Relaxed structures from a DFT study of these cases:
- a 2-atom Rh cluster on bare TiC(100)
- a single Rh adatom on bare TiC(100)
- a 3-atom Rh cluster on bare TiC(100)
- a 4-atom Rh cluster on bare TiC(100)
- a 5-atom Rh cluster on bare TiC(100)
- a 6-atom Rh cluster on bare TiC(100)

They can include metastable forms and reference structures, such as a clean host or a free molecule. Learned potentials proposed many of the starting structures, and made any amorphous part.

A slab (C52Rh4Ti52, net moment 2.8 μB), relaxed in r2SCAN+rVV10 with the first 52 atoms held:
108
Lattice="11.0156 0 0 0 11.0156 0 0 0 25" pbc="T T F"
C 0 0 2
Ti 2.118 0.424 2
C 4.237 0.847 2
Ti 6.355 1.271 2
C 8.474 1.695 2
Ti 10.592 2.118 2
C 1.695 2.542 2
Ti 3.813 2.966 2
C 5.932 3.389 2
Ti 8.05 3.813 2
C 10.168 4.237 2
Ti 1.271 4.66 2
C 3.389 5.084 2
Ti 5.508 5.508 2
C 7.626 5.932 2
Ti 9.745 6.355 2
C 0.847 6.779 2
Ti 2.966 7.202 2
C 5.084 7.626 2
Ti 7.202 8.05 2
C 9.321 8.474 2
Ti 0.424 8.897 2
C 2.542 9.321 2
Ti 4.66 9.745 2
C 6.779 10.168 2
Ti 8.897 10.592 2
Ti 0 0 4.16
C 2.118 0.424 4.16
Ti 4.237 0.847 4.16
C 6.355 1.271 4.16
Ti 8.474 1.695 4.16
C 10.592 2.118 4.16
Ti 1.695 2.542 4.16
C 3.813 2.966 4.16
Ti 5.932 3.389 4.16
C 8.05 3.813 4.16
Ti 10.168 4.237 4.16
C 1.271 4.66 4.16
Ti 3.389 5.084 4.16
C 5.508 5.508 4.16
Ti 7.626 5.932 4.16
C 9.745 6.355 4.16
Ti 0.847 6.779 4.16
C 2.966 7.202 4.16
Ti 5.084 7.626 4.16
C 7.202 8.05 4.16
Ti 9.321 8.474 4.16
C 0.424 8.897 4.16
Ti 2.542 9.321 4.16
C 4.66 9.745 4.16
Ti 6.779 10.168 4.16
C 8.897 10.592 4.16
C 11.013 0.003 6.314
Ti 2.114 0.428 6.286
C 4.234 0.851 6.326
Ti 6.358 1.273 6.286
C 8.477 1.698 6.314
Ti 10.592 2.118 6.284
C 1.692 2.539 6.314
Ti 3.811 2.963 6.286
C 5.934 3.386 6.326
Ti 8.054 3.809 6.286
C 10.171 4.234 6.314
Ti 1.267 4.656 6.286
C 3.383 5.073 6.323
Ti 5.509 5.499 6.311
C 7.638 5.925 6.323
Ti 9.747 6.353 6.286
C 0.844 6.776 6.326
Ti 2.957 7.201 6.311
C 5.084 7.626 6.294
Ti 7.211 8.052 6.311
C 9.325 8.476 6.326
Ti 0.421 8.899 6.286
C 2.531 9.327 6.323
Ti 4.659 9.753 6.311
C 6.785 10.179 6.323
Ti 8.902 10.596 6.286
Ti 11.004 0.019 8.391
Ti 4.22 0.89 8.405
Ti 8.492 1.706 8.391
Ti 1.676 2.53 8.391
Ti 5.949 3.346 8.405
Ti 10.18 4.218 8.391
Ti 3.341 5.014 8.407
Ti 7.697 5.883 8.407
Ti 0.804 6.762 8.405
Ti 5.084 7.626 8.373
Ti 9.364 8.491 8.405
Ti 2.472 9.37 8.407
Ti 6.828 10.239 8.407
C 2.1 0.426 8.508
C 6.366 1.285 8.507
C 10.592 2.118 8.497
C 3.802 2.952 8.507
C 8.068 3.811 8.508
C 1.269 4.642 8.508
C 5.515 5.484 8.477
C 9.758 6.344 8.507
C 2.942 7.195 8.476
C 7.226 8.057 8.477
C 0.41 8.908 8.507
C 4.653 9.768 8.477
C 8.899 10.61 8.508
Rh 5.441 5.835 10.353
Rh 3.29 7.269 10.352
Rh 6.875 7.984 10.353
Rh 4.725 9.419 10.353

A slab (C52Rh4Ti52, net moment 4.4 μB), relaxed in r2SCAN+rVV10 with the first 52 atoms held:
108
Lattice="11.0156 0 0 0 11.0156 0 0 0 25" pbc="T T F"
C 0 0 2
Ti 2.118 0.424 2
C 4.237 0.847 2
Ti 6.355 1.271 2
C 8.474 1.695 2
Ti 10.592 2.118 2
C 1.695 2.542 2
Ti 3.813 2.966 2
C 5.932 3.389 2
Ti 8.05 3.813 2
C 10.168 4.237 2
Ti 1.271 4.66 2
C 3.389 5.084 2
Ti 5.508 5.508 2
C 7.626 5.932 2
Ti 9.745 6.355 2
C 0.847 6.779 2
Ti 2.966 7.202 2
C 5.084 7.626 2
Ti 7.202 8.05 2
C 9.321 8.474 2
Ti 0.424 8.897 2
C 2.542 9.321 2
Ti 4.66 9.745 2
C 6.779 10.168 2
Ti 8.897 10.592 2
Ti 0 0 4.16
C 2.118 0.424 4.16
Ti 4.237 0.847 4.16
C 6.355 1.271 4.16
Ti 8.474 1.695 4.16
C 10.592 2.118 4.16
Ti 1.695 2.542 4.16
C 3.813 2.966 4.16
Ti 5.932 3.389 4.16
C 8.05 3.813 4.16
Ti 10.168 4.237 4.16
C 1.271 4.66 4.16
Ti 3.389 5.084 4.16
C 5.508 5.508 4.16
Ti 7.626 5.932 4.16
C 9.745 6.355 4.16
Ti 0.847 6.779 4.16
C 2.966 7.202 4.16
Ti 5.084 7.626 4.16
C 7.202 8.05 4.16
Ti 9.321 8.474 4.16
C 0.424 8.897 4.16
Ti 2.542 9.321 4.16
C 4.66 9.745 4.16
Ti 6.779 10.168 4.16
C 8.897 10.592 4.16
C 0.004 0.002 6.322
Ti 2.119 0.427 6.292
C 4.228 0.854 6.32
Ti 6.356 1.267 6.333
C 8.478 1.704 6.319
Ti 10.59 2.122 6.292
C 1.694 2.546 6.316
Ti 3.81 2.966 6.291
C 5.929 3.396 6.324
Ti 8.052 3.815 6.291
C 10.168 4.24 6.315
Ti 1.271 4.662 6.288
C 3.386 5.085 6.314
Ti 5.506 5.507 6.287
C 7.628 5.929 6.313
Ti 9.747 6.353 6.287
C 0.849 6.779 6.315
Ti 2.965 7.199 6.291
C 5.083 7.617 6.322
Ti 7.204 8.048 6.297
C 9.326 8.467 6.322
Ti 0.425 8.895 6.292
C 2.538 9.318 6.321
Ti 4.659 9.745 6.322
C 6.781 10.163 6.322
Ti 8.898 10.592 6.321
Ti 0.038 0.009 8.399
Ti 4.181 0.897 8.426
Ti 8.506 1.763 8.424
Ti 1.681 2.562 8.392
Ti 5.92 3.442 8.396
Ti 10.178 4.253 8.393
Ti 3.375 5.083 8.394
Ti 7.634 5.932 8.389
Ti 0.853 6.769 8.392
Ti 5.082 7.574 8.404
Ti 9.344 8.424 8.405
Ti 2.505 9.299 8.4
Ti 6.792 10.106 8.444
C 2.104 0.439 8.503
C 6.342 1.327 8.473
C 10.597 2.143 8.501
C 3.795 2.983 8.505
C 8.06 3.832 8.505
C 1.269 4.668 8.497
C 5.503 5.512 8.49
C 9.75 6.359 8.493
C 2.958 7.192 8.508
C 7.211 8.017 8.485
C 0.433 8.891 8.505
C 4.641 9.712 8.459
C 8.928 10.571 8.459
Rh 4.792 10.036 10.337
Rh 8.665 10.815 10.337
Rh 6.401 1.034 10.395
Rh 6.833 9.9 11.699

A slab (C52Rh4Ti52), relaxed in r2SCAN+rVV10 with the first 52 atoms held:
108
Lattice="11.0156 0 0 0 11.0156 0 0 0 25" pbc="T T F"
C 0 0 2
Ti 2.118 0.424 2
C 4.237 0.847 2
Ti 6.355 1.271 2
C 8.474 1.695 2
Ti 10.592 2.118 2
C 1.695 2.542 2
Ti 3.813 2.966 2
C 5.932 3.389 2
Ti 8.05 3.813 2
C 10.168 4.237 2
Ti 1.271 4.66 2
C 3.389 5.084 2
Ti 5.508 5.508 2
C 7.626 5.932 2
Ti 9.745 6.355 2
C 0.847 6.779 2
Ti 2.966 7.202 2
C 5.084 7.626 2
Ti 7.202 8.05 2
C 9.321 8.474 2
Ti 0.424 8.897 2
C 2.542 9.321 2
Ti 4.66 9.745 2
C 6.779 10.168 2
Ti 8.897 10.592 2
Ti 0 0 4.16
C 2.118 0.424 4.16
Ti 4.237 0.847 4.16
C 6.355 1.271 4.16
Ti 8.474 1.695 4.16
C 10.592 2.118 4.16
Ti 1.695 2.542 4.16
C 3.813 2.966 4.16
Ti 5.932 3.389 4.16
C 8.05 3.813 4.16
Ti 10.168 4.237 4.16
C 1.271 4.66 4.16
Ti 3.389 5.084 4.16
C 5.508 5.508 4.16
Ti 7.626 5.932 4.16
C 9.745 6.355 4.16
Ti 0.847 6.779 4.16
C 2.966 7.202 4.16
Ti 5.084 7.626 4.16
C 7.202 8.05 4.16
Ti 9.321 8.474 4.16
C 0.424 8.897 4.16
Ti 2.542 9.321 4.16
C 4.66 9.745 4.16
Ti 6.779 10.168 4.16
C 8.897 10.592 4.16
Ti 4.66 9.745 6.185
C 11.014 0.003 6.328
Ti 2.131 0.416 6.327
C 4.24 0.835 6.336
Ti 6.348 1.259 6.327
C 8.476 1.699 6.327
Ti 10.596 2.122 6.286
C 1.69 2.545 6.327
Ti 3.808 2.983 6.275
C 5.934 3.391 6.328
Ti 8.054 3.809 6.286
C 10.168 4.237 6.312
Ti 1.267 4.664 6.286
C 3.387 5.082 6.328
Ti 5.513 5.491 6.275
C 7.631 5.929 6.327
Ti 9.741 6.351 6.286
C 0.845 6.774 6.327
Ti 2.973 7.215 6.327
C 5.081 7.638 6.336
Ti 7.19 8.057 6.327
C 9.322 8.471 6.328
Ti 0.407 8.892 6.275
C 2.554 9.324 6.336
C 6.767 10.165 6.336
Ti 8.914 10.598 6.275
Ti 10.981 0.021 8.404
Ti 4.196 1.042 8.435
Ti 8.514 1.733 8.403
Ti 1.657 2.583 8.403
Ti 5.952 3.424 8.404
Ti 10.168 4.237 8.391
Ti 3.369 5.05 8.404
Ti 7.664 5.891 8.402
Ti 0.806 6.741 8.402
Ti 5.125 7.431 8.435
Ti 9.355 8.453 8.404
Ti 2.347 9.28 8.435
Ti 6.974 10.21 8.435
C 10.586 2.13 8.503
C 3.802 2.994 8.495
C 8.061 3.819 8.503
C 1.26 4.655 8.503
C 5.519 5.48 8.495
C 9.75 6.344 8.503
C 0.396 8.886 8.495
C 8.925 10.603 8.495
C 2.086 0.451 8.573
C 6.383 1.303 8.573
C 2.938 7.17 8.573
C 7.235 8.022 8.573
Rh 5.745 0.365 10.3
Rh 3.576 8.109 10.3
Rh 6.296 8.661 10.3
Rh 3.025 10.829 10.3
C 4.661 9.745 10.426

A slab (C52Rh4Ti52, net moment 1.3 μB), relaxed in RPBE with the first 52 atoms held:
108
Lattice="11.0156 0 0 0 11.0156 0 0 0 25" pbc="T T F"
C 0 0 2
Ti 2.118 0.424 2
C 4.237 0.847 2
Ti 6.355 1.271 2
C 8.474 1.695 2
Ti 10.592 2.118 2
C 1.695 2.542 2
Ti 3.813 2.966 2
C 5.932 3.389 2
Ti 8.05 3.813 2
C 10.168 4.237 2
Ti 1.271 4.66 2
C 3.389 5.084 2
Ti 5.508 5.508 2
C 7.626 5.932 2
Ti 9.745 6.355 2
C 0.847 6.779 2
Ti 2.966 7.202 2
C 5.084 7.626 2
Ti 7.202 8.05 2
C 9.321 8.474 2
Ti 0.424 8.897 2
C 2.542 9.321 2
Ti 4.66 9.745 2
C 6.779 10.168 2
Ti 8.897 10.592 2
Ti 0 0 4.16
C 2.118 0.424 4.16
Ti 4.237 0.847 4.16
C 6.355 1.271 4.16
Ti 8.474 1.695 4.16
C 10.592 2.118 4.16
Ti 1.695 2.542 4.16
C 3.813 2.966 4.16
Ti 5.932 3.389 4.16
C 8.05 3.813 4.16
Ti 10.168 4.237 4.16
C 1.271 4.66 4.16
Ti 3.389 5.084 4.16
C 5.508 5.508 4.16
Ti 7.626 5.932 4.16
C 9.745 6.355 4.16
Ti 0.847 6.779 4.16
C 2.966 7.202 4.16
Ti 5.084 7.626 4.16
C 7.202 8.05 4.16
Ti 9.321 8.474 4.16
C 0.424 8.897 4.16
Ti 2.542 9.321 4.16
C 4.66 9.745 4.16
Ti 6.779 10.168 4.16
C 8.897 10.592 4.16
C 11.012 0.003 6.338
Ti 2.115 0.428 6.312
Ti 6.357 1.274 6.314
C 8.476 1.698 6.338
Ti 10.592 2.118 6.309
C 1.692 2.539 6.338
Ti 3.811 2.963 6.314
Ti 8.054 3.809 6.312
C 10.172 4.234 6.338
Ti 1.267 4.657 6.312
Ti 5.509 5.501 6.34
Ti 9.747 6.353 6.314
Ti 2.959 7.201 6.34
C 5.084 7.626 6.327
Ti 7.21 8.051 6.34
Ti 0.421 8.899 6.314
Ti 4.659 9.752 6.34
Ti 8.902 10.596 6.312
C 4.234 0.85 6.354
C 5.934 3.386 6.354
C 3.384 5.074 6.353
C 7.636 5.927 6.353
C 0.844 6.776 6.354
C 9.324 8.476 6.354
C 2.532 9.326 6.353
C 6.784 10.178 6.353
Ti 11.004 0.02 8.44
Ti 8.493 1.707 8.44
Ti 1.675 2.53 8.44
Ti 10.18 4.217 8.44
Ti 5.084 7.626 8.445
Ti 4.22 0.89 8.462
Ti 5.949 3.347 8.462
Ti 3.337 5.009 8.461
Ti 7.701 5.879 8.461
Ti 0.805 6.762 8.462
Ti 9.364 8.491 8.462
Ti 2.467 9.373 8.461
Ti 6.831 10.243 8.461
C 2.097 0.428 8.578
C 6.369 1.287 8.577
C 10.592 2.118 8.566
C 3.8 2.949 8.577
C 8.071 3.809 8.578
C 1.267 4.639 8.578
C 5.515 5.485 8.553
C 9.761 6.342 8.577
C 2.943 7.196 8.552
C 7.225 8.057 8.553
C 0.407 8.911 8.577
C 4.654 9.767 8.552
C 8.901 10.613 8.578
Rh 5.449 5.804 10.445
Rh 3.26 7.261 10.445
Rh 6.906 7.992 10.445
Rh 4.718 9.449 10.445

A slab (C52Rh4Ti52), relaxed in PBEsol with the first 52 atoms held:
108
Lattice="11.0156 0 0 0 11.0156 0 0 0 25" pbc="T T F"
C 0 0 2
Ti 2.118 0.424 2
C 4.237 0.847 2
Ti 6.355 1.271 2
C 8.474 1.695 2
Ti 10.592 2.118 2
C 1.695 2.542 2
Ti 3.813 2.966 2
C 5.932 3.389 2
Ti 8.05 3.813 2
C 10.168 4.237 2
Ti 1.271 4.66 2
C 3.389 5.084 2
Ti 5.508 5.508 2
C 7.626 5.932 2
Ti 9.745 6.355 2
C 0.847 6.779 2
Ti 2.966 7.202 2
C 5.084 7.626 2
Ti 7.202 8.05 2
C 9.321 8.474 2
Ti 0.424 8.897 2
C 2.542 9.321 2
Ti 4.66 9.745 2
C 6.779 10.168 2
Ti 8.897 10.592 2
Ti 0 0 4.16
C 2.118 0.424 4.16
Ti 4.237 0.847 4.16
C 6.355 1.271 4.16
Ti 8.474 1.695 4.16
C 10.592 2.118 4.16
Ti 1.695 2.542 4.16
C 3.813 2.966 4.16
Ti 5.932 3.389 4.16
C 8.05 3.813 4.16
Ti 10.168 4.237 4.16
C 1.271 4.66 4.16
Ti 3.389 5.084 4.16
C 5.508 5.508 4.16
Ti 7.626 5.932 4.16
C 9.745 6.355 4.16
Ti 0.847 6.779 4.16
C 2.966 7.202 4.16
Ti 5.084 7.626 4.16
C 7.202 8.05 4.16
Ti 9.321 8.474 4.16
C 0.424 8.897 4.16
Ti 2.542 9.321 4.16
C 4.66 9.745 4.16
Ti 6.779 10.168 4.16
C 8.897 10.592 4.16
C 11.012 0.003 6.287
Ti 2.114 0.428 6.267
C 4.234 0.851 6.303
Ti 6.357 1.275 6.269
C 8.477 1.698 6.287
Ti 10.592 2.118 6.263
C 1.692 2.538 6.287
Ti 3.811 2.962 6.269
C 5.934 3.385 6.303
Ti 8.054 3.808 6.267
C 10.172 4.234 6.287
Ti 1.266 4.656 6.267
C 3.383 5.072 6.299
Ti 5.51 5.497 6.287
C 7.639 5.926 6.299
Ti 9.749 6.353 6.269
C 0.843 6.776 6.303
Ti 2.955 7.2 6.287
C 5.084 7.626 6.262
Ti 7.213 8.052 6.287
C 9.325 8.476 6.303
Ti 0.42 8.899 6.269
C 2.53 9.327 6.299
Ti 4.658 9.755 6.287
C 6.785 10.181 6.299
Ti 8.902 10.596 6.267
Ti 11.003 0.02 8.346
Ti 8.493 1.707 8.346
Ti 1.675 2.53 8.346
Ti 10.181 4.217 8.346
Ti 5.084 7.626 8.325
Ti 4.22 0.888 8.373
Ti 5.948 3.349 8.373
Ti 3.338 5.009 8.367
C 5.515 5.484 8.43
Ti 7.702 5.88 8.367
Ti 0.807 6.762 8.373
C 2.942 7.195 8.429
C 7.226 8.057 8.43
Ti 9.361 8.49 8.373
Ti 2.467 9.373 8.367
C 4.653 9.768 8.429
Ti 6.831 10.244 8.367
C 2.095 0.427 8.47
C 6.37 1.289 8.469
C 10.592 2.118 8.458
C 3.798 2.948 8.469
C 8.073 3.809 8.47
C 1.268 4.638 8.47
C 9.762 6.34 8.469
C 0.406 8.912 8.469
C 8.901 10.615 8.47
Rh 5.442 5.844 10.274
Rh 3.3 7.268 10.274
Rh 6.866 7.985 10.274
Rh 4.725 9.409 10.274

A slab (C52Rh4Ti52, net moment 2.5 μB), relaxed in RPBE with the first 52 atoms held:
108
Lattice="11.0156 0 0 0 11.0156 0 0 0 25" pbc="T T F"
C 0 0 2
Ti 2.118 0.424 2
C 4.237 0.847 2
Ti 6.355 1.271 2
C 8.474 1.695 2
Ti 10.592 2.118 2
C 1.695 2.542 2
Ti 3.813 2.966 2
C 5.932 3.389 2
Ti 8.05 3.813 2
C 10.168 4.237 2
Ti 1.271 4.66 2
C 3.389 5.084 2
Ti 5.508 5.508 2
C 7.626 5.932 2
Ti 9.745 6.355 2
C 0.847 6.779 2
Ti 2.966 7.202 2
C 5.084 7.626 2
Ti 7.202 8.05 2
C 9.321 8.474 2
Ti 0.424 8.897 2
C 2.542 9.321 2
Ti 4.66 9.745 2
C 6.779 10.168 2
Ti 8.897 10.592 2
Ti 0 0 4.16
C 2.118 0.424 4.16
Ti 4.237 0.847 4.16
C 6.355 1.271 4.16
Ti 8.474 1.695 4.16
C 10.592 2.118 4.16
Ti 1.695 2.542 4.16
C 3.813 2.966 4.16
Ti 5.932 3.389 4.16
C 8.05 3.813 4.16
Ti 10.168 4.237 4.16
C 1.271 4.66 4.16
Ti 3.389 5.084 4.16
C 5.508 5.508 4.16
Ti 7.626 5.932 4.16
C 9.745 6.355 4.16
Ti 0.847 6.779 4.16
C 2.966 7.202 4.16
Ti 5.084 7.626 4.16
C 7.202 8.05 4.16
Ti 9.321 8.474 4.16
C 0.424 8.897 4.16
Ti 2.542 9.321 4.16
C 4.66 9.745 4.16
Ti 6.779 10.168 4.16
C 8.897 10.592 4.16
Ti 2.118 0.426 6.32
C 8.478 1.702 6.349
Ti 10.59 2.121 6.318
C 1.694 2.545 6.342
Ti 3.81 2.965 6.318
Ti 8.052 3.814 6.317
C 10.169 4.24 6.341
Ti 1.271 4.662 6.312
C 3.386 5.085 6.34
Ti 5.507 5.505 6.31
C 7.629 5.929 6.337
Ti 9.748 6.353 6.31
C 0.849 6.779 6.34
Ti 2.966 7.199 6.316
Ti 7.204 8.049 6.323
C 9.326 8.469 6.35
Ti 0.426 8.895 6.318
Ti 8.897 10.594 6.35
C 0.003 0.002 6.353
C 4.228 0.851 6.351
Ti 6.356 1.267 6.362
C 5.929 3.397 6.35
C 5.083 7.619 6.351
C 2.54 9.319 6.353
Ti 4.659 9.747 6.35
C 6.78 10.163 6.355
Ti 1.681 2.564 8.443
Ti 10.179 4.255 8.443
Ti 3.374 5.084 8.445
Ti 7.635 5.931 8.439
Ti 0.853 6.769 8.442
Ti 0.038 0.008 8.458
Ti 4.176 0.897 8.489
C 6.342 1.327 8.532
Ti 8.511 1.764 8.487
Ti 5.92 3.446 8.451
Ti 5.083 7.571 8.455
C 7.211 8.017 8.544
Ti 9.345 8.42 8.455
Ti 2.504 9.299 8.459
Ti 6.792 10.107 8.507
C 2.1 0.441 8.574
C 10.6 2.147 8.572
C 3.792 2.986 8.574
C 8.062 3.836 8.574
C 1.269 4.67 8.567
C 5.503 5.513 8.558
C 9.751 6.359 8.563
C 2.957 7.192 8.577
C 0.434 8.889 8.574
C 4.643 9.71 8.554
C 8.926 10.569 8.555
Rh 4.822 10.051 10.447
Rh 8.629 10.82 10.447
Rh 6.38 1.14 10.468
Rh 6.784 10.147 11.979

A slab (C52Rh4Ti52, net moment 1 μB), relaxed in PBEsol with the first 52 atoms held:
108
Lattice="11.0156 0 0 0 11.0156 0 0 0 25" pbc="T T F"
C 0 0 2
Ti 2.118 0.424 2
C 4.237 0.847 2
Ti 6.355 1.271 2
C 8.474 1.695 2
Ti 10.592 2.118 2
C 1.695 2.542 2
Ti 3.813 2.966 2
C 5.932 3.389 2
Ti 8.05 3.813 2
C 10.168 4.237 2
Ti 1.271 4.66 2
C 3.389 5.084 2
Ti 5.508 5.508 2
C 7.626 5.932 2
Ti 9.745 6.355 2
C 0.847 6.779 2
Ti 2.966 7.202 2
C 5.084 7.626 2
Ti 7.202 8.05 2
C 9.321 8.474 2
Ti 0.424 8.897 2
C 2.542 9.321 2
Ti 4.66 9.745 2
C 6.779 10.168 2
Ti 8.897 10.592 2
Ti 0 0 4.16
C 2.118 0.424 4.16
Ti 4.237 0.847 4.16
C 6.355 1.271 4.16
Ti 8.474 1.695 4.16
C 10.592 2.118 4.16
Ti 1.695 2.542 4.16
C 3.813 2.966 4.16
Ti 5.932 3.389 4.16
C 8.05 3.813 4.16
Ti 10.168 4.237 4.16
C 1.271 4.66 4.16
Ti 3.389 5.084 4.16
C 5.508 5.508 4.16
Ti 7.626 5.932 4.16
C 9.745 6.355 4.16
Ti 0.847 6.779 4.16
C 2.966 7.202 4.16
Ti 5.084 7.626 4.16
C 7.202 8.05 4.16
Ti 9.321 8.474 4.16
C 0.424 8.897 4.16
Ti 2.542 9.321 4.16
C 4.66 9.745 4.16
Ti 6.779 10.168 4.16
C 8.897 10.592 4.16
C 0.003 0.001 6.302
Ti 2.117 0.426 6.274
C 4.225 0.852 6.295
Ti 6.355 1.27 6.304
C 8.48 1.704 6.293
Ti 10.59 2.121 6.272
C 1.692 2.546 6.29
Ti 3.809 2.966 6.272
C 5.929 3.399 6.298
Ti 8.052 3.816 6.271
C 10.169 4.241 6.288
Ti 1.27 4.663 6.266
C 3.386 5.085 6.287
Ti 5.506 5.506 6.264
C 7.629 5.931 6.286
Ti 9.748 6.353 6.264
C 0.849 6.779 6.287
Ti 2.965 7.198 6.27
C 5.082 7.618 6.298
Ti 7.204 8.048 6.274
C 9.328 8.468 6.297
Ti 0.427 8.895 6.272
C 2.54 9.319 6.301
Ti 4.656 9.745 6.291
C 6.781 10.161 6.299
Ti 8.902 10.594 6.29
Ti 10.18 4.259 8.348
Ti 3.372 5.085 8.349
Ti 7.636 5.934 8.346
Ti 0.853 6.769 8.347
Ti 0.039 0.006 8.37
Ti 4.17 0.902 8.39
C 6.341 1.333 8.412
Ti 8.514 1.772 8.389
Ti 1.678 2.566 8.35
Ti 5.917 3.455 8.36
Ti 5.08 7.569 8.36
C 7.211 8.021 8.444
Ti 9.348 8.42 8.36
Ti 2.506 9.296 8.369
C 4.642 9.702 8.433
Ti 6.793 10.103 8.399
C 8.931 10.561 8.434
C 2.099 0.444 8.47
C 10.599 2.15 8.468
C 3.788 2.992 8.466
C 8.064 3.843 8.466
C 1.268 4.672 8.459
C 5.502 5.516 8.453
C 9.752 6.361 8.455
C 2.956 7.191 8.466
C 0.437 8.888 8.466
Rh 6.378 1.163 10.288
Rh 4.828 10.117 10.262
Rh 8.6 10.877 10.262
Rh 6.777 10.178 11.711

A slab (C52Rh5Ti52, net moment 2.3 μB), relaxed in r2SCAN+rVV10 with the first 52 atoms held:
109
Lattice="11.0156 0 0 0 11.0156 0 0 0 25" pbc="T T F"
C 0 0 2
Ti 2.118 0.424 2
C 4.237 0.847 2
Ti 6.355 1.271 2
C 8.474 1.695 2
Ti 10.592 2.118 2
C 1.695 2.542 2
Ti 3.813 2.966 2
C 5.932 3.389 2
Ti 8.05 3.813 2
C 10.168 4.237 2
Ti 1.271 4.66 2
C 3.389 5.084 2
Ti 5.508 5.508 2
C 7.626 5.932 2
Ti 9.745 6.355 2
C 0.847 6.779 2
Ti 2.966 7.202 2
C 5.084 7.626 2
Ti 7.202 8.05 2
C 9.321 8.474 2
Ti 0.424 8.897 2
C 2.542 9.321 2
Ti 4.66 9.745 2
C 6.779 10.168 2
Ti 8.897 10.592 2
Ti 0 0 4.16
C 2.118 0.424 4.16
Ti 4.237 0.847 4.16
C 6.355 1.271 4.16
Ti 8.474 1.695 4.16
C 10.592 2.118 4.16
Ti 1.695 2.542 4.16
C 3.813 2.966 4.16
Ti 5.932 3.389 4.16
C 8.05 3.813 4.16
Ti 10.168 4.237 4.16
C 1.271 4.66 4.16
Ti 3.389 5.084 4.16
C 5.508 5.508 4.16
Ti 7.626 5.932 4.16
C 9.745 6.355 4.16
Ti 0.847 6.779 4.16
C 2.966 7.202 4.16
Ti 5.084 7.626 4.16
C 7.202 8.05 4.16
Ti 9.321 8.474 4.16
C 0.424 8.897 4.16
Ti 2.542 9.321 4.16
C 4.66 9.745 4.16
Ti 6.779 10.168 4.16
C 8.897 10.592 4.16
Ti 2.121 0.421 6.286
C 4.234 0.845 6.324
Ti 6.346 1.27 6.31
C 8.474 1.689 6.29
Ti 10.603 2.117 6.308
C 1.701 2.543 6.321
Ti 3.812 2.967 6.284
C 5.918 3.395 6.32
Ti 8.05 3.825 6.319
C 10.177 4.245 6.309
Ti 1.275 4.662 6.287
C 3.389 5.086 6.31
Ti 5.504 5.513 6.286
C 7.619 5.939 6.32
Ti 9.744 6.353 6.318
C 0.852 6.782 6.323
Ti 2.966 7.204 6.283
C 5.079 7.625 6.313
Ti 7.199 8.045 6.29
C 9.322 8.471 6.339
Ti 0.426 8.893 6.291
C 2.543 9.319 6.313
Ti 4.655 9.743 6.285
C 6.771 10.161 6.323
Ti 8.898 10.587 6.312
C 0.013 11.01 6.323
Ti 4.197 0.832 8.405
Ti 8.475 1.689 8.367
Ti 1.744 2.553 8.402
Ti 5.858 3.432 8.404
C 8.025 3.804 8.425
Ti 10.237 4.256 8.416
Ti 3.381 5.096 8.386
Ti 7.563 5.977 8.44
Ti 0.898 6.792 8.404
Ti 5.058 7.627 8.39
Ti 9.324 8.472 8.418
Ti 2.552 9.311 8.39
Ti 6.729 10.105 8.403
Ti 0.069 10.974 8.411
C 2.139 0.411 8.505
C 6.333 1.264 8.492
C 10.629 2.124 8.469
C 3.803 2.974 8.503
C 1.297 4.664 8.493
C 5.484 5.516 8.502
C 9.765 6.381 8.504
C 2.96 7.205 8.494
C 7.167 8.05 8.498
C 0.446 8.901 8.518
C 4.655 9.733 8.507
C 8.904 10.563 8.475
Rh 8.134 3.627 10.315
Rh 9.437 5.848 10.325
Rh 6.712 1.438 10.367
Rh 10.249 2.131 10.36
Rh 8.838 10.998 10.356
